Relaxed structures: Fd-3m LaPt2(100) on Fm-3m BaO(100)

1 cell of LaPt2(100) on 2 of BaO(100), with [01-1] along [001]; the film is strained by +0.0% and +0.0% in the plane and +0.1% along its normal. The learned potential PET-MAD placed the film on the substrate, for up to three pairs of terminations. DFT then relaxed up to 6 Å on each side of the interface, with the rest of the substrate held and the rest of the film rigid, and the same atoms of each slab alone.

The interface (14 Ba, 6 La, 14 O and 12 Pt atoms), relaxed in r2SCAN+rVV10:
46
Lattice="3.9007 3.9007 0 -3.9007 3.9007 0 0 0 43.2" pbc="T T F"
Ba -0.001 3.9 6.832
Ba 3.9 3.9 6.832
O -1.955 5.843 6.97
O 1.946 5.843 6.97
O -0.007 3.905 9.504
O 3.893 3.905 9.504
Ba -1.947 1.954 9.562
Ba 1.953 1.954 9.562
Ba 0 0 12.342
O -1.95 1.95 12.342
O 1.95 1.95 12.342
Ba 0 3.901 12.342
O 0 0 15.1
Ba -1.95 1.95 15.1
Ba 1.95 1.95 15.1
O 0 3.901 15.1
Ba 0 0 17.858
O -1.95 1.95 17.858
O 1.95 1.95 17.858
Ba 0 3.901 17.858
Ba -1.978 1.979 20.624
O 0.036 3.865 20.618
Ba -1.935 5.837 20.586
O -0.06 0.062 20.66
O -1.752 5.656 23.099
Ba -0.09 0.092 23.375
Ba 0.084 3.82 23.42
O -2.024 2.027 23.637
Pt -1.748 5.651 25.267
La -2.398 2.402 25.903
Pt 0.246 1.743 27.111
Pt 2.162 3.658 27.11
La -0.731 4.635 28.005
Pt -1.726 1.73 29.013
Pt -3.666 3.67 29.016
La 1.196 2.709 29.984
Pt -1.714 3.669 30.942
Pt 0.236 5.619 30.942
La -0.701 0.706 31.928
Pt 0.213 3.682 32.889
Pt -1.724 5.625 32.915
La 1.277 6.518 33.852
Pt 0.164 1.758 34.808
Pt 2.137 3.743 34.807
La -0.684 4.572 36.018
Pt 0.456 7.334 36.337

The strained slab of Fd-3m LaPt2(100) alone (6 La and 12 Pt atoms), relaxed in r2SCAN+rVV10:
18
Lattice="3.9007 3.9007 0 -3.9007 3.9007 0 0 0 24" pbc="T T F"
Pt -1.482 5.386 6.636
La -2.604 2.607 6.984
Pt 0.19 1.807 8.145
Pt 2.101 3.714 8.147
La -0.694 4.599 9.13
Pt -3.656 3.664 10.003
Pt -1.712 1.718 10.072
La 1.218 2.688 11.037
Pt -1.721 3.679 11.994
Pt 0.229 5.629 11.994
La -0.708 0.716 12.98
Pt 0.207 3.692 13.941
Pt -1.731 5.636 13.967
La 1.27 6.528 14.904
Pt 0.157 1.768 15.86
Pt 2.13 3.753 15.859
La -0.691 4.582 17.07
Pt 0.45 7.344 17.389

The interface (14 Ba, 6 La, 14 O and 12 Pt atoms), relaxed in r2SCAN+rVV10:
46
Lattice="3.9007 3.9007 0 -3.9007 3.9007 0 0 0 43.2" pbc="T T F"
Ba -0.001 3.9 6.627
Ba 3.9 3.9 6.627
O -1.955 5.843 6.765
O 1.946 5.843 6.765
O -0.007 3.905 9.298
O 3.893 3.905 9.298
Ba -1.947 1.954 9.356
Ba 1.953 1.954 9.356
Ba 0 0 12.137
O -1.95 1.95 12.137
O 1.95 1.95 12.137
Ba 0 3.901 12.137
O 0 0 14.895
Ba -1.95 1.95 14.895
Ba 1.95 1.95 14.895
O 0 3.901 14.895
Ba 0 0 17.653
O -1.95 1.95 17.653
O 1.95 1.95 17.653
Ba 0 3.901 17.653
O 0 3.903 20.348
Ba -1.946 1.946 20.417
Ba -1.942 5.84 20.391
O -0.009 0.01 20.541
O -2.033 2.049 22.887
Ba 0.015 3.886 23.174
Ba 0.039 7.76 23.386
O -1.945 5.844 23.77
Pt -0.984 2.905 26.082
Pt 0.959 4.85 26.086
La -1.954 5.838 26.057
Pt 2.932 4.832 27.934
Pt 0.95 6.816 27.941
La -0.013 3.873 28.682
Pt -2.946 4.845 29.847
Pt -0.984 6.806 29.845
La 1.935 5.823 30.742
Pt -0.985 4.846 31.742
Pt 0.967 2.895 31.751
La -0.014 7.775 32.71
Pt -0.98 2.906 33.719
Pt 0.944 4.839 33.73
La -1.967 5.825 34.646
Pt 2.951 4.804 35.591
Pt 0.929 6.844 35.6
La -0.017 3.873 36.543

The strained slab of Fd-3m LaPt2(100) alone (6 La and 12 Pt atoms), relaxed in r2SCAN+rVV10:
18
Lattice="3.9007 3.9007 0 -3.9007 3.9007 0 0 0 24" pbc="T T F"
Pt -0.948 2.93 6.806
Pt 0.934 4.813 6.797
La -1.952 5.835 7.141
Pt 2.917 4.839 8.61
Pt 0.963 6.793 8.614
La -0.013 3.868 9.444
Pt -2.945 4.838 10.504
Pt -0.986 6.797 10.502
La 1.936 5.816 11.444
Pt 0.967 2.888 12.432
Pt -0.985 4.839 12.422
La -0.014 7.769 13.391
Pt -0.98 2.899 14.399
Pt 0.944 4.832 14.41
La -1.967 5.818 15.326
Pt 2.951 4.797 16.271
Pt 0.929 6.837 16.28
La -0.017 3.866 17.223

The interface (14 Ba, 6 La, 14 O and 12 Pt atoms), relaxed in r2SCAN+rVV10:
46
Lattice="3.9007 3.9007 0 -3.9007 3.9007 0 0 0 43.2" pbc="T T F"
Ba -0.001 3.9 6.757
Ba 3.9 3.9 6.757
O -1.955 5.843 6.896
O 1.946 5.843 6.896
O -0.007 3.905 9.429
O 3.893 3.905 9.429
Ba -1.947 1.954 9.487
Ba 1.953 1.954 9.487
Ba 0 0 12.267
O -1.95 1.95 12.267
O 1.95 1.95 12.267
Ba 0 3.901 12.267
O 0 0 15.025
Ba -1.95 1.95 15.025
Ba 1.95 1.95 15.025
O 0 3.901 15.025
Ba 0 0 17.784
O -1.95 1.95 17.784
O 1.95 1.95 17.784
Ba 0 3.901 17.784
Ba -1.948 5.838 20.524
Ba 1.957 5.825 20.548
O -3.845 3.865 20.597
O -0.041 3.883 20.605
O 1.925 2.206 22.962
Ba 0.017 3.875 23.337
Ba -0.011 7.762 23.436
O 1.962 5.834 23.709
La 1.976 5.811 26.008
Pt -2.757 4.75 26.881
Pt -0.876 6.62 26.889
La 0.162 3.717 27.954
Pt 3.045 4.73 28.791
Pt 1.095 6.686 28.856
La -1.794 5.672 29.827
Pt -0.828 2.751 30.779
Pt 1.124 4.704 30.779
La 0.141 7.638 31.758
Pt 1.112 2.76 32.711
Pt -0.828 4.701 32.717
La 2.084 5.684 33.777
Pt -2.776 4.72 34.603
Pt -0.84 6.654 34.604
La 0.131 3.738 36.136
Pt 3.01 4.763 36.422
Pt 1.159 6.619 36.43

The strained slab of Fd-3m LaPt2(100) alone (6 La and 12 Pt atoms), relaxed in r2SCAN+rVV10:
18
Lattice="3.9007 3.9007 0 -3.9007 3.9007 0 0 0 24" pbc="T T F"
La 1.797 5.97 6.86
Pt -2.719 4.731 7.786
Pt -0.858 6.591 7.786
La 0.174 3.693 8.801
Pt 3.006 4.768 9.58
Pt 1.079 6.696 9.748
La -1.776 5.654 10.7
Pt -0.815 2.731 11.642
Pt 1.139 4.686 11.639
La 0.151 7.63 12.62
Pt 1.121 2.752 13.573
Pt -0.819 4.692 13.579
La 2.093 5.676 14.639
Pt -2.767 4.711 15.466
Pt -0.831 6.645 15.466
La 0.14 3.729 16.999
Pt 3.019 4.754 17.285
Pt 1.168 6.611 17.292
